Relaxed structures: F-43m BeTe(110) on Fm-3m MgS(100)

6 cells of BeTe(110) on 10 of MgS(100), with [1-10] along [01-2]; the film is strained by +2.6% and −3.3% in the plane and −0.3% along its normal. The learned potential PET-MAD placed the film on the substrate, for up to three pairs of terminations. DFT then relaxed up to 6 Å on each side of the interface, with the rest of the substrate held and the rest of the film rigid, and the same atoms of each slab alone.

The interface (60 Be, 70 Mg, 70 S and 60 Te atoms), relaxed in r2SCAN+rVV10:
260
Lattice="3.6629 10.9889 0 -10.9889 3.6629 0 0 0 50.4" pbc="T T F"
S -1.833 1.828 6.826
S -9.159 5.491 6.826
S -5.496 5.491 6.826
S -1.833 5.491 6.826
S 1.83 5.491 6.826
S -5.496 9.153 6.826
S -1.833 9.154 6.826
S 1.83 9.153 6.826
S -5.496 12.816 6.826
S -1.833 12.816 6.826
Mg -7.329 3.662 7.009
Mg -3.666 3.662 7.009
Mg -0.003 3.662 7.009
Mg -7.329 7.325 7.009
Mg -3.666 7.325 7.009
Mg -0.003 7.325 7.009
Mg -7.329 10.988 7.009
Mg -3.666 10.988 7.009
Mg -0.003 10.988 7.009
Mg 3.66 10.988 7.009
Mg -5.495 1.831 9.437
Mg -1.832 1.831 9.437
Mg -9.158 5.494 9.437
Mg -5.495 5.494 9.437
Mg -1.832 5.494 9.437
Mg 1.831 5.493 9.437
Mg -5.495 9.156 9.437
Mg -1.832 9.156 9.437
Mg 1.831 9.156 9.437
Mg -5.495 12.819 9.437
S -7.327 3.66 9.517
S -3.664 3.66 9.517
S -0.001 3.66 9.517
S -7.327 7.323 9.517
S -3.664 7.323 9.517
S -0.001 7.323 9.517
S -7.327 10.986 9.517
S -3.664 10.986 9.517
S -0.001 10.986 9.517
S 3.662 10.986 9.517
Mg 0 0 12.081
S -5.494 1.832 12.081
S -1.831 1.831 12.081
Mg -7.326 3.663 12.081
Mg -3.663 3.663 12.081
Mg 0 3.663 12.081
S -9.157 5.494 12.081
S -5.494 5.494 12.081
S -1.832 5.494 12.081
S 1.831 5.494 12.081
Mg -7.326 7.326 12.081
Mg -3.663 7.326 12.081
Mg 0 7.326 12.081
S -5.494 9.157 12.081
S -1.831 9.157 12.081
S 1.831 9.157 12.081
Mg -7.326 10.989 12.081
Mg -3.663 10.989 12.081
Mg 0 10.989 12.081
S -5.494 12.82 12.081
S 0 0 14.671
Mg -5.494 1.831 14.671
Mg -1.831 1.831 14.671
S -7.326 3.663 14.671
S -3.663 3.663 14.671
S 0 3.663 14.671
Mg -9.157 5.494 14.671
Mg -5.494 5.494 14.671
Mg -1.832 5.494 14.671
Mg 1.832 5.494 14.671
S -7.326 7.326 14.671
S -3.663 7.326 14.671
S 0 7.326 14.671
Mg -5.494 9.157 14.671
Mg -1.831 9.157 14.671
Mg 1.831 9.157 14.671
S -7.326 10.989 14.671
S -3.663 10.989 14.671
S 0 10.989 14.671
Mg -5.494 12.82 14.671
Mg 0 0 17.261
S -5.494 1.831 17.261
S -1.831 1.831 17.261
Mg -7.326 3.663 17.261
Mg -3.663 3.663 17.261
Mg 0 3.663 17.261
S -9.157 5.494 17.261
S -5.494 5.494 17.261
S -1.832 5.494 17.261
S 1.832 5.494 17.261
Mg -7.326 7.326 17.261
Mg -3.663 7.326 17.261
Mg 0 7.326 17.261
S -5.494 9.157 17.261
S -1.831 9.157 17.261
S 1.831 9.157 17.261
Mg -7.326 10.989 17.261
Mg -3.663 10.989 17.261
Mg 0 10.989 17.261
S -5.494 12.82 17.261
Mg -9.159 5.496 19.744
S -3.655 3.671 19.767
Mg 1.833 5.497 19.774
S -3.661 7.324 19.785
S -7.34 10.957 19.839
S -3.674 10.993 19.837
S 0.003 10.977 19.783
Mg -1.825 1.848 19.865
S -10.937 3.713 19.883
S -7.38 3.682 19.914
Mg -5.516 5.474 19.86
Mg -1.815 5.508 19.923
S 0.039 7.29 19.903
Mg -5.49 9.139 19.877
Mg -1.824 9.159 19.917
Mg 1.841 9.171 19.863
Mg -5.488 12.825 19.943
Mg -1.84 12.81 19.889
S 0.081 3.683 19.99
S -7.41 7.309 19.954
S -1.874 1.883 22.347
Mg -3.662 3.659 22.261
S -5.505 5.412 22.346
Mg -3.669 7.327 22.292
S 1.874 9.195 22.346
Mg 0.036 10.982 22.311
S -5.48 9.098 22.378
Mg -7.264 11.009 22.361
Mg -3.677 10.95 22.422
S -1.779 12.759 22.421
Mg -0.046 0.04 22.491
S -1.867 5.566 22.475
Mg 0.007 7.43 22.546
S -1.825 9.171 22.493
S -5.514 12.811 22.542
Mg -7.286 3.557 22.602
Mg -7.246 7.274 22.595
Mg -0.125 3.698 22.654
S -8.935 9.225 23.078
S -9.236 5.505 23.317
Be 1.76 5.745 25.217
Be -10.073 5.685 25.342
Te -1.151 0.66 25.54
Te 1.06 8.033 25.549
Te -4.178 10.087 25.549
Te -6.698 2.765 25.57
Te -0.06 4.25 25.55
Te -5.472 6.445 25.586
Be -3.71 7.868 26.15
Be 2.886 9.431 26.073
Be -2.46 11.536 26.137
Be -4.971 4.228 26.158
Te -7.636 9.036 27.377
Be -2.438 1.193 27.549
Te -8.787 5.369 27.48
Be -8.035 3.113 27.585
Te -3.267 3.491 27.6
Be -1.27 4.819 27.553
Be -6.823 6.782 27.599
Te -2.045 7.135 27.623
Be -0.077 8.496 27.606
Be -5.613 10.353 27.551
Te -0.779 10.834 27.611
Te -6.332 12.645 27.584
Te 0.08 4.433 29.546
Be -10.119 5.805 29.507
Be -8.894 9.457 29.474
Te -4.226 9.907 29.541
Te -1.135 0.777 29.561
Te -6.668 2.59 29.555
Be -4.67 3.961 29.581
Te -5.453 6.26 29.565
Be -3.45 7.612 29.589
Te 1.295 8.088 29.569
Be -2.22 11.284 29.572
Be -7.704 13.128 29.57
Be -2.514 1.214 31.538
Be -8.008 3.046 31.538
Te -3.295 3.511 31.537
Be -1.293 4.877 31.538
Te -8.789 5.343 31.537
Be -6.787 6.709 31.538
Te -2.074 7.174 31.537
Be -0.072 8.54 31.538
Te -7.568 9.006 31.537
Be -5.566 10.372 31.538
Te -0.853 10.837 31.537
Te -6.347 12.669 31.537
Te -1.158 0.764 33.527
Te -6.652 2.595 33.527
Be -4.65 3.961 33.528
Te 0.063 4.427 33.527
Be -10.145 5.793 33.528
Te -5.432 6.258 33.527
Be -3.429 7.624 33.528
Te 1.284 8.09 33.527
Be -8.924 9.456 33.528
Te -4.211 9.921 33.527
Be -2.208 11.287 33.528
Be -7.703 13.119 33.528
Be -2.514 1.214 35.518
Be -8.008 3.046 35.518
Te -3.295 3.511 35.517
Be -1.293 4.877 35.518
Te -8.789 5.343 35.517
Be -6.787 6.709 35.518
Te -2.074 7.174 35.517
Be -0.072 8.54 35.518
Te -7.568 9.006 35.517
Be -5.566 10.372 35.518
Te -0.853 10.837 35.517
Te -6.347 12.669 35.517
Te -1.158 0.764 37.508
Te -6.652 2.595 37.508
Be -4.65 3.961 37.509
Te 0.063 4.427 37.508
Be -10.145 5.793 37.509
Te -5.432 6.258 37.508
Be -3.429 7.624 37.509
Te 1.284 8.09 37.508
Be -8.924 9.456 37.509
Te -4.211 9.921 37.508
Be -2.208 11.287 37.509
Be -7.703 13.119 37.509
Be -2.524 1.22 39.472
Be -8.018 3.051 39.472
Te -3.305 3.515 39.496
Be -1.303 4.883 39.472
Te -8.8 5.347 39.496
Be -6.797 6.714 39.472
Te -2.084 7.178 39.496
Be -0.082 8.546 39.472
Te -7.579 9.01 39.496
Be -5.576 10.377 39.472
Te -0.863 10.841 39.496
Te -6.358 12.673 39.496
Te -1.154 0.766 41.455
Te -6.648 2.598 41.455
Be -4.643 3.964 41.533
Te 0.067 4.429 41.455
Be -10.137 5.795 41.533
Te -5.427 6.261 41.455
Be -3.422 7.627 41.533
Te 1.288 8.092 41.455
Be -8.916 9.458 41.533
Te -4.206 9.924 41.455
Be -2.201 11.29 41.533
Be -7.695 13.121 41.533
Be -2.909 1.349 42.947
Be -8.403 3.18 42.947
Be -1.688 5.012 42.947
Be -7.182 6.843 42.947
Be -0.467 8.675 42.947
Be -5.961 10.506 42.947
Te -3.399 3.547 43.598
Te -8.893 5.378 43.598
Te -2.178 7.21 43.598
Te -7.672 9.041 43.598
Te -0.957 10.873 43.598
Te -6.451 12.704 43.598

The strained slab of F-43m BeTe(110) alone (60 Be and 60 Te atoms), relaxed in r2SCAN+rVV10:
120
Lattice="3.6629 10.9889 0 -10.9889 3.6629 0 0 0 32" pbc="T T F"
Te -1.25 0.794 6.925
Te -6.744 2.626 6.925
Te -0.029 4.457 6.925
Te -5.524 6.287 6.925
Te 1.191 8.119 6.925
Te -4.303 9.951 6.925
Be 0.46 2.259 7.574
Be -5.034 4.09 7.573
Be 1.681 5.921 7.573
Be -3.814 7.753 7.574
Be 2.901 9.584 7.574
Be -2.593 11.416 7.574
Be -2.494 1.211 8.991
Be -7.988 3.042 8.991
Be -1.273 4.874 8.991
Be -6.767 6.705 8.991
Be -0.052 8.536 8.991
Be -5.546 10.368 8.991
Te -3.279 3.508 9.065
Te -8.773 5.339 9.065
Te -2.058 7.17 9.066
Te -7.552 9.002 9.065
Te -0.836 10.833 9.066
Te -6.331 12.665 9.066
Te -1.155 0.762 11.027
Te -6.65 2.593 11.027
Be -4.647 3.961 11.049
Te 0.066 4.425 11.027
Be -10.142 5.792 11.05
Te -5.429 6.256 11.027
Be -3.426 7.624 11.05
Te 1.287 8.088 11.027
Be -8.921 9.455 11.049
Te -4.208 9.919 11.027
Be -2.205 11.287 11.05
Be -7.7 13.118 11.05
Be -2.501 1.208 13.015
Be -7.995 3.039 13.015
Te -3.282 3.505 13.014
Be -1.28 4.871 13.015
Te -8.776 5.336 13.014
Be -6.774 6.702 13.015
Te -2.061 7.168 13.014
Be -0.059 8.534 13.015
Te -7.555 8.999 13.014
Be -5.553 10.365 13.015
Te -0.84 10.831 13.014
Te -6.334 12.662 13.014
Te -1.145 0.758 15.004
Te -6.639 2.589 15.004
Be -4.637 3.955 15.005
Te 0.076 4.421 15.004
Be -10.132 5.787 15.005
Te -5.419 6.252 15.004
Be -3.416 7.618 15.005
Te 1.297 8.084 15.004
Be -8.911 9.45 15.005
Te -4.198 9.915 15.004
Be -2.195 11.281 15.005
Be -7.69 13.113 15.005
Be -2.501 1.208 16.995
Be -7.995 3.039 16.995
Te -3.282 3.505 16.994
Be -1.28 4.871 16.995
Te -8.776 5.336 16.994
Be -6.774 6.702 16.995
Te -2.061 7.168 16.994
Be -0.059 8.534 16.995
Te -7.555 8.999 16.994
Be -5.553 10.365 16.995
Te -0.84 10.831 16.994
Te -6.334 12.662 16.994
Te -1.145 0.758 18.985
Te -6.639 2.589 18.985
Be -4.637 3.955 18.986
Te 0.076 4.421 18.985
Be -10.132 5.787 18.986
Te -5.419 6.252 18.985
Be -3.416 7.618 18.986
Te 1.297 8.084 18.985
Be -8.911 9.45 18.986
Te -4.198 9.915 18.985
Be -2.195 11.281 18.986
Be -7.69 13.113 18.986
Be -2.511 1.214 20.95
Be -8.005 3.045 20.95
Be -1.29 4.877 20.95
Be -6.784 6.708 20.95
Be -0.069 8.54 20.95
Be -5.563 10.371 20.95
Te -3.292 3.509 20.973
Te -8.787 5.341 20.973
Te -2.071 7.172 20.973
Te -7.566 9.004 20.973
Te -0.85 10.835 20.973
Te -6.345 12.667 20.973
Te -1.141 0.76 22.932
Te -6.635 2.591 22.932
Te 0.08 4.423 22.932
Te -5.414 6.254 22.932
Te 1.301 8.086 22.932
Te -4.193 9.917 22.932
Be -4.63 3.958 23.01
Be -10.124 5.789 23.01
Be -3.409 7.62 23.01
Be -8.903 9.452 23.01
Be -2.188 11.283 23.01
Be -7.682 13.115 23.01
Be -2.896 1.342 24.425
Be -8.39 3.174 24.425
Be -1.675 5.005 24.425
Be -7.169 6.837 24.425
Be -0.454 8.668 24.425
Be -5.948 10.5 24.425
Te -3.386 3.541 25.075
Te -8.88 5.372 25.075
Te -2.165 7.204 25.075
Te -7.659 9.035 25.075
Te -0.944 10.867 25.075
Te -6.438 12.698 25.075
